Relaxed structures from a DFT study of the fcc Cu(111) / B20 PtAl(001) junction

They can include metastable forms and reference structures, such as a clean host or a free molecule. Learned potentials proposed many of the starting structures, and made any amorphous part.

The stack (Al32Cu85Pt32), relaxed in r2SCAN under constraints:
149
Lattice="6.7953 0 0 -0.2389 13.9358 0 0 0 32" pbc="T T F"
Cu 2.736 0.561 6.5
Cu 0.324 1.381 6.5
Cu 4.706 2.2 6.5
Cu 2.294 3.02 6.5
Cu 6.677 3.84 6.5
Cu 4.265 4.66 6.5
Cu 1.852 5.479 6.5
Cu 6.235 6.299 6.5
Cu 3.823 7.119 6.5
Cu 1.41 7.939 6.5
Cu 5.793 8.758 6.5
Cu 3.381 9.578 6.5
Cu 0.968 10.398 6.5
Cu 5.351 11.218 6.5
Cu 2.939 12.037 6.5
Cu 0.526 12.857 6.5
Cu 4.909 13.677 6.5
Cu 1.312 0.285 8.56
Cu 5.695 1.104 8.56
Cu 3.283 1.924 8.56
Cu 0.87 2.744 8.56
Cu 5.253 3.564 8.56
Cu 2.841 4.383 8.56
Cu 0.428 5.203 8.56
Cu 4.811 6.023 8.56
Cu 2.399 6.843 8.56
Cu -0.014 7.662 8.56
Cu 4.369 8.482 8.56
Cu 1.957 9.302 8.56
Cu 6.34 10.122 8.56
Cu 3.928 10.941 8.56
Cu 1.515 11.761 8.56
Cu 5.898 12.581 8.56
Cu 3.486 13.401 8.56
Cu 4.266 0.815 10.616
Cu 1.842 1.646 10.594
Cu 6.227 2.467 10.592
Cu 3.826 3.289 10.606
Cu 1.425 4.114 10.583
Cu 5.799 4.939 10.589
Cu 3.4 5.758 10.595
Cu 0.985 6.577 10.62
Cu 5.369 7.398 10.606
Cu 2.96 8.208 10.616
Cu 0.552 9.03 10.62
Cu 4.921 9.852 10.634
Cu 2.502 10.659 10.631
Cu 0.1 11.472 10.635
Cu 4.473 12.303 10.621
Cu 2.045 13.119 10.619
Cu 6.43 13.93 10.632
Cu 2.805 0.563 12.642
Cu 0.373 1.397 12.647
Cu 2.378 3.013 12.631
Cu 0.004 3.848 12.593
Cu 1.998 5.482 12.641
Cu 4.775 2.189 12.655
Cu 4.387 4.681 12.652
Cu 6.346 6.296 12.654
Cu 3.977 7.104 12.676
Cu 1.582 7.947 12.695
Cu 5.942 8.767 12.67
Cu 3.487 9.553 12.7
Cu 5.479 11.231 12.698
Cu 3.021 12.04 12.664
Cu 0.592 12.827 12.718
Cu 4.994 13.657 12.731
Cu 1.099 10.367 12.757
Cu 1.298 0.37 14.622
Cu 5.438 3.604 14.593
Cu 0.588 5.165 14.617
Cu 0.173 7.62 14.644
Cu 3.997 10.97 14.623
Cu 3.3 1.909 14.703
Cu 0.977 2.793 14.719
Cu 2.976 4.309 14.678
Cu 2.646 6.799 14.736
Cu 4.551 8.412 14.688
Cu 3.488 13.465 14.744
Cu 5.668 1.128 14.772
Cu 6.437 10.157 14.799
Cu 1.595 11.736 14.781
Cu 5.025 5.996 14.89
Cu 2.1 9.263 15.039
Cu 5.908 12.615 14.984
Al 0.184 1.677 16.764
Pt 4.543 2.806 16.776
Al 3.486 5.266 16.802
Pt 1.096 6.368 16.774
Al 0.04 8.72 16.801
Pt 4.485 9.795 16.802
Al 3.392 12.119 16.768
Pt 1.037 13.211 16.841
Pt 5.217 0.001 17.513
Al 2.865 1.102 17.525
Pt 1.75 3.504 17.508
Al 6.202 4.601 17.46
Al 2.772 8.087 17.527
Pt 5.123 6.989 17.595
Pt 1.668 10.457 17.608
Al 6.1 11.554 17.56
Al 0.512 0.036 19.138
Pt 6.251 2.439 19.121
Al 3.845 3.519 19.118
Pt 2.774 5.922 19.161
Al 0.398 6.998 19.155
Pt 6.121 9.401 19.187
Al 3.745 10.481 19.162
Pt 2.688 12.884 19.167
Al 4.587 0.691 20.012
Pt 2.206 1.764 20.023
Al 1.12 4.162 20.01
Pt 5.542 5.228 20.021
Al 4.455 7.643 20.045
Pt 2.088 8.723 20.038
Al 1.003 11.139 20.046
Pt 5.427 12.225 20.036
Al 0.076 1.778 21.572
Pt 4.493 2.855 21.557
Al 3.42 5.252 21.58
Pt 1.036 6.333 21.571
Al -0.037 8.735 21.592
Pt 4.374 9.824 21.578
Al 3.299 12.226 21.588
Pt 0.915 13.314 21.566
Pt 5.209 0.023 22.474
Al 2.843 1.118 22.478
Pt 1.751 3.507 22.474
Al 6.181 4.602 22.478
Pt 5.089 6.991 22.474
Al 2.723 8.086 22.478
Pt 1.632 10.474 22.474
Al 6.061 11.57 22.478
Al 0.53 0.032 23.99
Pt 6.223 2.428 23.984
Al 3.868 3.516 23.99
Pt 2.766 5.912 23.984
Al 0.411 7 23.99
Pt 6.104 9.396 23.984
Al 3.749 10.484 23.99
Pt 2.646 12.88 23.984
Al 4.552 0.682 24.924
Pt 2.186 1.777 24.92
Al 1.095 4.166 24.924
Pt 5.524 5.261 24.92
Al 4.432 7.65 24.924
Pt 2.066 8.745 24.92
Al 0.975 11.134 24.924
Pt 5.404 12.229 24.92

The stack (Al32Cu85Pt32), relaxed in r2SCAN under constraints:
149
Lattice="6.7953 0 0 -0.2389 13.9358 0 0 0 32" pbc="T T F"
Cu 2.736 0.561 6.5
Cu 0.324 1.381 6.5
Cu 4.706 2.2 6.5
Cu 2.294 3.02 6.5
Cu 6.677 3.84 6.5
Cu 4.265 4.66 6.5
Cu 1.852 5.479 6.5
Cu 6.235 6.299 6.5
Cu 3.823 7.119 6.5
Cu 1.41 7.939 6.5
Cu 5.793 8.758 6.5
Cu 3.381 9.578 6.5
Cu 0.968 10.398 6.5
Cu 5.351 11.218 6.5
Cu 2.939 12.037 6.5
Cu 0.526 12.857 6.5
Cu 4.909 13.677 6.5
Cu 1.312 0.285 8.56
Cu 5.695 1.104 8.56
Cu 3.283 1.924 8.56
Cu 0.87 2.744 8.56
Cu 5.253 3.564 8.56
Cu 2.841 4.383 8.56
Cu 0.428 5.203 8.56
Cu 4.811 6.023 8.56
Cu 2.399 6.843 8.56
Cu -0.014 7.662 8.56
Cu 4.369 8.482 8.56
Cu 1.957 9.302 8.56
Cu 6.34 10.122 8.56
Cu 3.928 10.941 8.56
Cu 1.515 11.761 8.56
Cu 5.898 12.581 8.56
Cu 3.486 13.401 8.56
Cu 6.703 0.003 10.626
Cu 4.277 0.829 10.632
Cu 1.854 1.646 10.625
Cu 6.235 2.449 10.631
Cu 3.831 3.277 10.634
Cu 1.405 4.103 10.601
Cu 5.778 4.922 10.608
Cu 3.381 5.734 10.612
Cu 0.969 6.569 10.603
Cu 5.351 7.394 10.581
Cu 2.938 8.212 10.599
Cu 0.543 9.036 10.596
Cu 4.928 9.862 10.595
Cu 2.521 10.678 10.593
Cu 0.105 11.494 10.624
Cu 4.487 12.313 10.62
Cu 2.073 13.128 10.628
Cu 6.728 3.835 12.633
Cu 6.304 6.315 12.62
Cu 3.901 7.126 12.619
Cu 5.917 8.756 12.616
Cu 3.524 9.59 12.629
Cu 2.844 0.57 12.682
Cu 0.419 1.344 12.732
Cu 2.382 3.036 12.669
Cu 4.316 4.639 12.726
Cu 1.935 5.458 12.652
Cu 1.492 7.948 12.664
Cu 1.143 10.407 12.652
Cu 5.494 11.227 12.682
Cu 3.071 12.021 12.687
Cu 0.687 12.84 12.728
Cu 5.071 13.683 12.685
Cu 4.826 2.176 12.753
Cu 0.89 2.79 14.632
Cu 0.454 5.245 14.606
Cu 2.412 6.809 14.645
Cu 4.56 8.501 14.633
Cu 6.558 10.028 14.615
Cu 3.643 13.371 14.626
Cu 3.304 2.007 14.709
Cu 4.859 6.11 14.662
Cu 2.205 9.29 14.709
Cu 1.464 0.235 14.821
Cu 5.254 3.594 14.813
Cu 0.077 7.622 14.769
Cu 4.137 10.88 14.752
Cu 6.063 12.592 14.759
Cu 1.736 11.718 14.88
Cu 5.804 1.12 15.04
Cu 2.848 4.426 14.974
Pt 3.61 0.641 16.816
Al 1.257 1.72 16.789
Pt 0.18 4.055 16.797
Al 4.591 5.144 16.816
Pt 3.531 7.584 16.764
Al 1.096 8.707 16.77
Pt 0.023 11.143 16.821
Al 4.454 12.241 16.763
Al 5.321 2.332 17.549
Al 1.873 5.811 17.478
Pt 6.318 6.907 17.543
Al 5.215 9.309 17.5
Pt 2.87 10.407 17.482
Al 1.76 12.797 17.544
Pt 2.96 3.422 17.622
Pt 6.199 13.895 17.588
Al 4.232 6.903 19.126
Pt 1.836 7.98 19.127
Al 0.779 10.382 19.125
Pt 1.965 1.01 19.187
Al 0.892 3.416 19.168
Pt 5.311 4.496 19.179
Pt 5.158 11.465 19.151
Al 4.11 13.866 19.158
Pt 6.001 1.683 20.042
Pt 2.545 5.188 20.028
Al 0.173 6.257 20.024
Pt 5.878 8.661 20.019
Al 3.497 9.728 20.005
Pt 2.42 12.124 20.03
Al 0.049 13.207 20.037
Al 3.635 2.767 20.055
Pt 3.715 0.586 21.578
Al 1.33 1.676 21.594
Pt 0.256 4.08 21.577
Al 4.666 5.165 21.588
Pt 3.592 7.565 21.562
Al 1.212 8.64 21.573
Pt 0.138 11.037 21.564
Al 4.55 12.121 21.584
Al 5.364 2.329 22.48
Pt 2.998 3.424 22.476
Al 1.906 5.812 22.48
Pt 6.336 6.908 22.476
Al 5.244 9.296 22.48
Pt 2.878 10.391 22.476
Al 1.787 12.78 22.48
Pt 6.216 13.875 22.476
Pt 1.983 1.018 23.985
Al 0.881 3.414 23.992
Pt 5.321 4.502 23.985
Al 4.219 6.898 23.992
Pt 1.864 7.986 23.985
Al 0.761 10.382 23.992
Pt 5.202 11.47 23.985
Al 4.099 13.866 23.992
Pt 6.021 1.669 24.922
Al 3.655 2.764 24.926
Pt 2.563 5.153 24.922
Al 0.197 6.248 24.926
Pt 5.901 8.637 24.922
Al 3.535 9.732 24.926
Pt 2.444 12.121 24.922
Al 0.078 13.216 24.926

The stack (Al32Cu84Pt32), relaxed in r2SCAN under constraints:
148
Lattice="6.7953 0 0 -0.2389 13.9358 0 0 0 32" pbc="T T F"
Cu 2.736 0.561 6.5
Cu 0.324 1.381 6.5
Cu 4.706 2.2 6.5
Cu 2.294 3.02 6.5
Cu 6.677 3.84 6.5
Cu 4.265 4.66 6.5
Cu 1.852 5.479 6.5
Cu 6.235 6.299 6.5
Cu 3.823 7.119 6.5
Cu 1.41 7.939 6.5
Cu 5.793 8.758 6.5
Cu 3.381 9.578 6.5
Cu 0.968 10.398 6.5
Cu 5.351 11.218 6.5
Cu 2.939 12.037 6.5
Cu 0.526 12.857 6.5
Cu 4.909 13.677 6.5
Cu 1.312 0.285 8.56
Cu 5.695 1.104 8.56
Cu 3.283 1.924 8.56
Cu 0.87 2.744 8.56
Cu 5.253 3.564 8.56
Cu 2.841 4.383 8.56
Cu 0.428 5.203 8.56
Cu 4.811 6.023 8.56
Cu 2.399 6.843 8.56
Cu -0.014 7.662 8.56
Cu 4.369 8.482 8.56
Cu 1.957 9.302 8.56
Cu 6.34 10.122 8.56
Cu 3.928 10.941 8.56
Cu 1.515 11.761 8.56
Cu 5.898 12.581 8.56
Cu 3.486 13.401 8.56
Cu 1.83 1.658 10.597
Cu 6.172 2.486 10.591
Cu 1.419 4.097 10.585
Cu 5.782 4.952 10.568
Cu 3.396 5.747 10.584
Cu 1.005 6.565 10.601
Cu 5.399 7.398 10.571
Cu 2.978 8.202 10.608
Cu 0.574 9.021 10.616
Cu 4.944 9.846 10.626
Cu 2.528 10.647 10.604
Cu 0.118 11.463 10.637
Cu 4.491 12.312 10.622
Cu 2.051 13.126 10.618
Cu 6.426 13.913 10.621
Cu 4.269 0.827 10.687
Cu 3.791 3.264 10.683
Cu 0.275 1.418 12.543
Cu -0.048 3.929 12.553
Cu 4.39 4.674 12.636
Cu 2.004 5.431 12.63
Cu 6.417 6.297 12.639
Cu 4.072 7.1 12.606
Cu 3.03 11.993 12.608
Cu 2.708 0.605 12.652
Cu 1.631 7.894 12.687
Cu 5.98 8.703 12.654
Cu 3.564 9.499 12.702
Cu 1.169 10.336 12.722
Cu 5.477 11.206 12.683
Cu 0.611 12.781 12.736
Cu 2.247 3.008 12.818
Cu 4.977 13.667 12.821
Cu 4.658 2.214 12.954
Cu 6.631 2.768 14.534
Cu 0.837 0.391 14.577
Cu 2.905 6.567 14.563
Cu 6.472 9.995 14.609
Cu 3.905 10.907 14.63
Cu 3.158 13.355 14.581
Cu 3.417 4.094 14.743
Cu 0.283 7.447 14.694
Cu 5.506 5.467 14.777
Cu 1.077 4.805 14.86
Cu 4.7 8.181 14.888
Cu 2.253 9.068 14.882
Cu 1.485 11.576 14.947
Cu 2.782 1.815 15.028
Cu 5.837 12.446 14.955
Cu 5.204 0.904 15.119
Pt 5.064 3.197 16.535
Al 0.704 2.006 16.648
Al 3.953 5.604 16.675
Pt 1.6 6.663 16.718
Al 0.553 9.029 16.716
Pt 5.02 10.122 16.727
Al 3.967 12.488 16.708
Pt 1.621 13.587 16.713
Pt 2.304 3.801 17.434
Al -0.081 4.901 17.375
Al 3.293 8.404 17.428
Al 3.49 1.438 17.489
Pt 5.637 7.29 17.494
Pt 2.236 10.766 17.512
Al -0.102 11.875 17.468
Pt 5.848 0.299 17.577
Pt 0.009 2.779 19.026
Al 4.421 3.85 18.989
Al 1.13 0.368 19.071
Pt 3.336 6.258 19.073
Al 0.948 7.335 19.074
Pt -0.098 9.736 19.1
Al 4.32 10.813 19.08
Pt 3.26 13.211 19.096
Pt 2.788 2.112 19.942
Al 1.681 4.498 19.919
Pt 6.096 5.562 19.926
Al 5.158 1.024 19.969
Al 5.021 7.978 19.95
Pt 2.655 9.059 19.956
Al 1.581 11.468 19.962
Pt 6.01 12.542 19.968
Al 0.651 2.115 21.486
Pt 5.068 3.198 21.47
Al 3.989 5.585 21.492
Pt 1.607 6.664 21.481
Al 0.537 9.066 21.509
Pt 4.952 10.153 21.494
Al 3.877 12.553 21.51
Pt 1.496 13.65 21.49
Pt 5.785 0.354 22.39
Al 3.419 1.449 22.394
Pt 2.328 3.838 22.39
Al -0.038 4.933 22.394
Pt 5.666 7.322 22.39
Al 3.299 8.417 22.394
Pt 2.208 10.806 22.39
Al -0.158 11.901 22.394
Al 1.107 0.364 23.906
Pt 0.004 2.76 23.899
Al 4.445 3.848 23.906
Pt 3.342 6.244 23.899
Al 0.987 7.332 23.906
Pt -0.115 9.728 23.899
Al 4.325 10.816 23.906
Pt 3.223 13.212 23.899
Al 5.128 1.014 24.84
Pt 2.762 2.109 24.836
Al 1.671 4.498 24.84
Pt 6.1 5.593 24.836
Al 5.009 7.982 24.84
Pt 2.643 9.077 24.836
Al 1.551 11.466 24.84
Pt 5.981 12.561 24.836

The stack (Al32Cu83Pt32), relaxed in r2SCAN under constraints:
147
Lattice="6.7953 0 0 -0.2389 13.9358 0 0 0 32" pbc="T T F"
Cu 2.736 0.561 6.5
Cu 0.324 1.381 6.5
Cu 4.706 2.2 6.5
Cu 2.294 3.02 6.5
Cu 6.677 3.84 6.5
Cu 4.265 4.66 6.5
Cu 1.852 5.479 6.5
Cu 6.235 6.299 6.5
Cu 3.823 7.119 6.5
Cu 1.41 7.939 6.5
Cu 5.793 8.758 6.5
Cu 3.381 9.578 6.5
Cu 0.968 10.398 6.5
Cu 5.351 11.218 6.5
Cu 2.939 12.037 6.5
Cu 0.526 12.857 6.5
Cu 4.909 13.677 6.5
Cu 1.312 0.285 8.56
Cu 5.695 1.104 8.56
Cu 3.283 1.924 8.56
Cu 0.87 2.744 8.56
Cu 5.253 3.564 8.56
Cu 2.841 4.383 8.56
Cu 0.428 5.203 8.56
Cu 4.811 6.023 8.56
Cu 2.399 6.843 8.56
Cu -0.014 7.662 8.56
Cu 4.369 8.482 8.56
Cu 1.957 9.302 8.56
Cu 6.34 10.122 8.56
Cu 3.928 10.941 8.56
Cu 1.515 11.761 8.56
Cu 5.898 12.581 8.56
Cu 3.486 13.401 8.56
Cu 6.723 0.011 10.59
Cu 4.321 0.836 10.563
Cu 1.902 1.651 10.604
Cu 6.288 2.467 10.608
Cu 3.866 3.288 10.618
Cu 1.454 4.099 10.6
Cu 5.827 4.913 10.618
Cu 3.404 5.759 10.607
Cu 0.967 6.57 10.601
Cu 5.345 7.38 10.608
Cu 2.931 8.216 10.641
Cu 0.484 9.045 10.604
Cu 4.837 9.878 10.636
Cu 2.442 10.659 10.649
Cu 0.039 11.474 10.649
Cu 4.461 12.309 10.613
Cu 2.052 13.129 10.596
Cu 3.009 0.558 12.593
Cu 1.951 5.474 12.618
Cu 1.408 7.984 12.616
Cu 5.741 8.822 12.604
Cu 3.031 12.058 12.62
Cu 5.114 13.667 12.606
Cu 0.553 1.348 12.661
Cu 4.909 2.163 12.652
Cu 2.498 2.969 12.692
Cu 0.104 3.805 12.683
Cu 4.396 4.673 12.657
Cu 6.318 6.245 12.682
Cu 3.921 7.14 12.716
Cu 0.626 12.788 12.683
Cu 3.329 9.614 12.834
Cu 0.927 10.386 12.799
Cu 5.349 11.227 12.829
Cu 1.796 0.08 14.516
Cu 6.563 7.772 14.507
Cu 5.447 3.529 14.57
Cu 2.88 4.413 14.619
Cu 2.329 6.911 14.553
Cu 5.993 0.95 14.671
Cu 2.034 11.584 14.73
Cu 4.156 12.941 14.685
Cu 1.187 2.587 14.817
Cu 3.618 1.704 14.878
Cu 0.49 5.141 14.874
Cu 4.826 6.019 14.884
Cu 4.234 8.547 14.868
Cu 1.702 9.244 14.932
Cu 6.439 12.025 14.948
Al 6.258 9.592 16.339
Pt 3.886 10.716 16.369
Al 2.703 13.123 16.607
Pt 0.581 0.225 16.672
Al 6.349 2.593 16.669
Pt 4.037 3.681 16.697
Al 3.014 6.035 16.683
Pt 0.704 7.154 16.654
Pt 1.062 11.297 17.324
Al 5.457 12.418 17.328
Pt 4.63 0.861 17.439
Al 2.287 1.971 17.361
Pt 1.248 4.328 17.445
Al 5.726 5.467 17.383
Pt 4.663 7.857 17.395
Al 2.297 8.97 17.392
Al -0.086 7.904 18.95
Pt 5.592 10.28 18.906
Al 3.204 11.348 18.87
Al 6.747 0.914 19.016
Pt 5.715 3.323 19.04
Al 3.337 4.398 19.025
Pt 2.303 6.8 19.019
Pt 2.105 13.763 19.002
Pt 1.578 9.628 19.838
Al 0.455 11.999 19.829
Pt 4.863 13.062 19.844
Al 4.029 1.557 19.879
Pt 1.667 2.637 19.881
Al 0.603 5.06 19.88
Pt 5.038 6.148 19.869
Al 3.959 8.544 19.857
Pt 0.625 0.236 21.397
Al 6.352 2.645 21.433
Pt 3.971 3.735 21.416
Al 2.9 6.138 21.427
Pt 0.514 7.239 21.394
Al 6.228 9.632 21.387
Pt 3.851 10.704 21.377
Al 2.768 13.092 21.411
Pt 4.685 0.9 22.304
Al 2.319 1.995 22.307
Pt 1.228 4.384 22.304
Al 5.657 5.479 22.307
Pt 4.566 7.868 22.304
Al 2.2 8.963 22.307
Pt 1.108 11.352 22.304
Al 5.537 12.447 22.307
Al 0.007 0.91 23.82
Pt 5.7 3.306 23.813
Al 3.345 4.394 23.82
Pt 2.242 6.79 23.813
Al -0.113 7.878 23.82
Pt 5.58 10.274 23.813
Al 3.225 11.362 23.82
Pt 2.123 13.758 23.813
Pt 1.662 2.655 24.75
Pt 5 6.139 24.75
Pt 1.543 9.623 24.75
Pt 4.881 13.107 24.75
Al 4.028 1.56 24.754
Al 0.571 5.044 24.754
Al 3.909 8.528 24.754
Al 0.451 12.012 24.754

The stack (Al32Cu82Pt32), relaxed in r2SCAN under constraints:
146
Lattice="6.7953 0 0 -0.2389 13.9358 0 0 0 32" pbc="T T F"
Cu 2.736 0.561 6.5
Cu 0.324 1.381 6.5
Cu 4.706 2.2 6.5
Cu 2.294 3.02 6.5
Cu 6.677 3.84 6.5
Cu 4.265 4.66 6.5
Cu 1.852 5.479 6.5
Cu 6.235 6.299 6.5
Cu 3.823 7.119 6.5
Cu 1.41 7.939 6.5
Cu 5.793 8.758 6.5
Cu 3.381 9.578 6.5
Cu 0.968 10.398 6.5
Cu 5.351 11.218 6.5
Cu 2.939 12.037 6.5
Cu 0.526 12.857 6.5
Cu 4.909 13.677 6.5
Cu 1.312 0.285 8.56
Cu 5.695 1.104 8.56
Cu 3.283 1.924 8.56
Cu 0.87 2.744 8.56
Cu 5.253 3.564 8.56
Cu 2.841 4.383 8.56
Cu 0.428 5.203 8.56
Cu 4.811 6.023 8.56
Cu 2.399 6.843 8.56
Cu -0.014 7.662 8.56
Cu 4.369 8.482 8.56
Cu 1.957 9.302 8.56
Cu 6.34 10.122 8.56
Cu 3.928 10.941 8.56
Cu 1.515 11.761 8.56
Cu 5.898 12.581 8.56
Cu 3.486 13.401 8.56
Cu 4.201 0.81 10.628
Cu 6.213 2.443 10.628
Cu 3.824 3.285 10.598
Cu 1.456 4.109 10.556
Cu 5.832 4.927 10.573
Cu 3.429 5.749 10.593
Cu 1.018 6.566 10.611
Cu 5.404 7.387 10.604
Cu 2.989 8.196 10.605
Cu 0.562 9.032 10.603
Cu 4.929 9.853 10.604
Cu 2.508 10.656 10.605
Cu 0.101 11.494 10.62
Cu 4.45 12.317 10.587
Cu 2.003 13.149 10.627
Cu 6.638 0.018 10.69
Cu 1.799 1.63 10.678
Cu 0.094 3.833 12.534
Cu 4.704 2.145 12.643
Cu 4.494 4.635 12.624
Cu 2.057 5.436 12.643
Cu 1.603 7.947 12.642
Cu 5.934 8.781 12.638
Cu 5.434 11.286 12.606
Cu 2.942 12.088 12.588
Cu 2.369 2.977 12.652
Cu 6.44 6.244 12.662
Cu 4.054 7.075 12.66
Cu 3.507 9.536 12.675
Cu 1.095 10.394 12.7
Cu 4.887 13.682 12.727
Cu 0.533 12.893 12.776
Cu 2.731 0.555 12.884
Cu 0.316 1.401 12.996
Cu 5.746 3.267 14.466
Cu 0.137 7.66 14.548
Cu 3.892 11.092 14.471
Cu 3.205 4.179 14.583
Cu 2.646 6.779 14.602
Cu 6.337 10.297 14.639
Cu 1.516 11.791 14.739
Cu 0.824 4.794 14.775
Cu 5.19 5.824 14.846
Cu 4.547 8.345 14.756
Cu 4.44 0.984 14.862
Cu 2.007 1.99 14.9
Cu 2.066 9.3 14.896
Cu 5.727 12.802 14.866
Al 0.002 2.035 16.375
Al 3.355 12.604 16.369
Pt 0.952 13.692 16.37
Pt 4.42 3.138 16.552
Al 3.393 5.537 16.626
Pt 1.059 6.636 16.629
Al 0.041 9.001 16.629
Pt 4.492 10.116 16.619
Pt 5.213 0.315 17.338
Al 2.809 1.404 17.317
Pt 1.675 3.764 17.315
Al 6.142 4.874 17.257
Al 2.757 8.4 17.323
Pt 1.69 10.831 17.301
Al 6.13 11.904 17.291
Pt 5.086 7.27 17.374
Al 0.52 0.356 18.832
Pt 6.202 2.749 18.882
Al 3.8 3.836 18.918
Al 3.731 10.845 18.903
Pt 2.652 13.212 18.885
Pt 2.751 6.252 18.975
Al 0.37 7.331 18.959
Pt 6.124 9.735 18.958
Al 4.553 1.007 19.789
Pt 2.161 2.076 19.789
Al 1.074 4.479 19.783
Pt 5.508 5.555 19.797
Al 4.435 7.986 19.814
Pt 2.074 9.082 19.803
Al 0.996 11.475 19.788
Pt 5.426 12.553 19.783
Al 0.049 2.098 21.333
Pt 4.471 3.174 21.326
Pt 1.013 6.659 21.345
Pt 4.352 10.166 21.332
Al 3.277 12.56 21.335
Pt 0.898 13.639 21.32
Al 3.398 5.573 21.362
Al -0.056 9.066 21.361
Pt 5.187 0.349 22.237
Al 2.821 1.444 22.241
Pt 1.73 3.833 22.237
Al 6.159 4.928 22.241
Pt 5.068 7.317 22.237
Al 2.702 8.412 22.241
Pt 1.61 10.801 22.237
Al 6.04 11.896 22.241
Pt 6.202 2.755 23.747
Pt 2.744 6.239 23.747
Pt 6.082 9.723 23.747
Pt 2.625 13.207 23.747
Al 0.509 0.358 23.754
Al 3.847 3.842 23.754
Al 0.389 7.326 23.754
Al 3.727 10.81 23.754
Al 4.53 1.009 24.687
Pt 2.164 2.104 24.684
Al 1.073 4.492 24.687
Pt 5.502 5.588 24.684
Al 4.411 7.976 24.687
Pt 2.045 9.071 24.684
Al 0.954 11.46 24.687
Pt 5.383 12.555 24.684

The stack (Al31Cu85Pt31), relaxed in r2SCAN under constraints:
147
Lattice="6.7953 0 0 -0.2389 13.9358 0 0 0 32" pbc="T T F"
Cu 2.736 0.561 6.5
Cu 0.324 1.381 6.5
Cu 4.706 2.2 6.5
Cu 2.294 3.02 6.5
Cu 6.677 3.84 6.5
Cu 4.265 4.66 6.5
Cu 1.852 5.479 6.5
Cu 6.235 6.299 6.5
Cu 3.823 7.119 6.5
Cu 1.41 7.939 6.5
Cu 5.793 8.758 6.5
Cu 3.381 9.578 6.5
Cu 0.968 10.398 6.5
Cu 5.351 11.218 6.5
Cu 2.939 12.037 6.5
Cu 0.526 12.857 6.5
Cu 4.909 13.677 6.5
Cu 1.312 0.285 8.56
Cu 5.695 1.104 8.56
Cu 3.283 1.924 8.56
Cu 0.87 2.744 8.56
Cu 5.253 3.564 8.56
Cu 2.841 4.383 8.56
Cu 0.428 5.203 8.56
Cu 4.811 6.023 8.56
Cu 2.399 6.843 8.56
Cu -0.014 7.662 8.56
Cu 4.369 8.482 8.56
Cu 1.957 9.302 8.56
Cu 6.34 10.122 8.56
Cu 3.928 10.941 8.56
Cu 1.515 11.761 8.56
Cu 5.898 12.581 8.56
Cu 3.486 13.401 8.56
Cu 6.708 0.031 10.633
Cu 4.266 0.833 10.62
Cu 3.808 3.273 10.635
Cu 1.379 4.097 10.638
Cu 5.783 4.899 10.644
Cu 3.361 5.724 10.611
Cu 0.955 6.563 10.612
Cu 5.342 7.361 10.586
Cu 2.929 8.202 10.582
Cu 0.532 9.04 10.574
Cu 4.929 9.86 10.575
Cu 2.518 10.676 10.562
Cu 0.104 11.515 10.603
Cu 4.49 12.322 10.591
Cu 2.075 13.141 10.614
Cu 1.842 1.653 10.652
Cu 6.239 2.463 10.689
Cu 3.857 7.106 12.607
Cu 1.461 7.962 12.634
Cu 5.887 8.723 12.569
Cu 3.51 9.588 12.575
Cu 1.124 10.433 12.595
Cu 5.493 11.241 12.637
Cu 3.076 12.019 12.615
Cu 5.073 13.695 12.643
Cu 2.822 0.579 12.709
Cu 4.792 2.173 12.724
Cu 2.338 3.034 12.719
Cu 4.307 4.619 12.7
Cu 1.883 5.453 12.681
Cu 6.308 6.261 12.673
Cu 0.697 12.891 12.715
Cu -0.045 3.822 12.839
Cu 0.437 1.386 12.873
Cu 6.515 10.005 14.519
Cu 4.791 6.085 14.62
Cu 2.28 6.825 14.633
Cu 4.495 8.5 14.571
Cu 2.166 9.335 14.63
Cu 3.635 13.33 14.556
Cu 3.255 2.016 14.717
Cu -0.018 7.611 14.726
Cu 4.124 10.878 14.682
Cu 6.089 12.6 14.704
Cu 5.242 3.53 14.821
Cu 2.789 4.442 14.833
Cu 1.73 11.743 14.755
Cu 5.769 1.099 14.889
Cu 1.467 0.269 15.049
Cu 0.323 5.19 15.019
Cu 0.882 2.756 15.147
Pt 3.757 0.588 16.719
Al 4.588 5.016 16.711
Pt 3.609 7.442 16.674
Al 1.197 8.568 16.656
Pt 0.138 11.057 16.703
Al 4.602 12.201 16.676
Al 1.849 5.595 17.147
Al 5.568 2.336 17.16
Pt 2.852 3.241 17.187
Pt 6.398 6.727 17.34
Al 5.305 9.203 17.289
Pt 2.976 10.326 17.282
Al 1.88 12.748 17.324
Pt 6.382 13.932 17.271
Pt 2.054 0.915 18.928
Al 1.024 3.262 18.866
Pt 5.497 4.3 18.889
Al 0.89 10.247 18.947
Al 4.35 6.741 18.958
Pt 1.936 7.832 18.952
Pt 5.254 11.334 18.981
Al 4.259 13.758 18.961
Al 3.73 2.639 19.727
Pt 6.121 1.585 19.773
Pt 2.669 5.017 19.771
Al 0.298 6.097 19.789
Pt 5.986 8.513 19.805
Al 3.602 9.589 19.789
Pt 2.53 12.015 19.801
Al 0.156 13.108 19.767
Pt 3.825 0.487 21.338
Al 1.441 1.548 21.339
Pt 0.378 3.946 21.334
Al 4.781 5.014 21.343
Pt 3.7 7.425 21.344
Pt 0.241 10.924 21.337
Al 1.314 8.518 21.358
Al 4.648 12.012 21.369
Al 5.474 2.201 22.243
Pt 3.108 3.296 22.239
Al 2.017 5.685 22.243
Pt 6.446 6.78 22.239
Al 5.355 9.169 22.243
Pt 2.988 10.264 22.239
Al 1.897 12.653 22.243
Pt 6.326 13.748 22.239
Pt 2.093 0.89 23.748
Pt 5.431 4.374 23.748
Pt 1.974 7.858 23.748
Pt 5.312 11.342 23.748
Al 0.991 3.286 23.755
Al 4.329 6.77 23.755
Al 0.872 10.254 23.755
Al 4.209 13.738 23.755
Pt 6.131 1.541 24.685
Al 3.765 2.636 24.689
Pt 2.673 5.025 24.685
Al 0.307 6.12 24.689
Pt 6.011 8.509 24.685
Al 3.645 9.604 24.689
Pt 2.554 11.993 24.685
Al 0.188 13.088 24.689
